Relaxed structures: Fm-3m HfN(100) on Fm-3m ScN(100)

1 cell of HfN(100) on 1 of ScN(100), with [01-1] along [011]; the film is strained by −0.2% and −0.2% in the plane and +0.3% along its normal. The learned potential PET-MAD placed the film on the substrate, for up to three pairs of terminations. DFT then relaxed up to 6 Å on each side of the interface, with the rest of the substrate held and the rest of the film rigid, and the same atoms of each slab alone.

The interface (6 Hf, 16 N and 10 Sc atoms), relaxed in r2SCAN+rVV10:
32
Lattice="3.1844 0 0 0 3.1844 0 0 0 48" pbc="T T F"
N 0 3.183 7.127
Sc 1.592 1.591 7.154
Sc 0.003 0 9.328
N 1.591 1.591 9.312
N 0 0 11.547
Sc 1.592 1.592 11.547
Sc 0 0 13.799
N 1.592 1.592 13.799
N 0 0 16.05
Sc 1.592 1.592 16.05
Sc 0 0 18.302
N 1.592 1.592 18.302
N 0 0 20.554
Sc 1.592 1.592 20.554
Sc 0 0 22.774
N 1.592 1.592 22.803
N 0 0 25.046
Sc 1.592 1.592 24.995
Sc 0 0 27.205
N 1.593 1.592 27.315
N 0.001 0 29.519
Hf 1.593 1.592 29.48
N 1.593 1.592 31.747
Hf 0.001 0 31.814
Hf 1.593 1.592 34.018
N 0.001 0 34.056
Hf 0.001 0 36.28
N 1.594 1.592 36.28
Hf 1.595 1.591 38.533
N 0.005 3.184 38.552
Hf 0.006 0 40.693
N 1.6 1.592 40.897

The slab of Fm-3m ScN(100) alone (10 N and 10 Sc atoms), relaxed in r2SCAN+rVV10:
20
Lattice="3.1844 0 0 0 3.1844 0 0 0 33.6" pbc="T T F"
Sc 1.592 1.591 6.796
N 0 3.183 6.768
Sc 0.003 0 8.969
N 1.591 1.591 8.953
N 0 0 11.188
Sc 1.592 1.592 11.188
Sc 0 0 13.44
N 1.592 1.592 13.44
N 0 0 15.691
Sc 1.592 1.592 15.691
Sc 0 0 17.943
N 1.592 1.592 17.943
N 0 0 20.195
Sc 1.592 1.592 20.195
Sc 0 0 22.431
N 1.592 1.592 22.425
N 0 0 24.677
Sc 1.592 1.592 24.673
N 1.592 1.593 26.857
Sc 3.184 3.183 26.853

The strained slab of Fm-3m HfN(100) alone (6 Hf and 6 N atoms), relaxed in r2SCAN+rVV10:
12
Lattice="3.1844 0 0 0 3.1844 0 0 0 25.6" pbc="T T F"
N 3.184 0.004 7.113
Hf 1.591 1.596 7.298
N 1.592 1.596 9.385
Hf 3.184 0.004 9.491
Hf 1.592 1.597 11.625
N 0 0.005 11.74
Hf 0 0.005 13.924
N 1.592 1.597 13.924
N 0.003 0.004 16.196
Hf 1.594 1.596 16.176
Hf 0.005 0.004 18.337
N 1.598 1.597 18.541
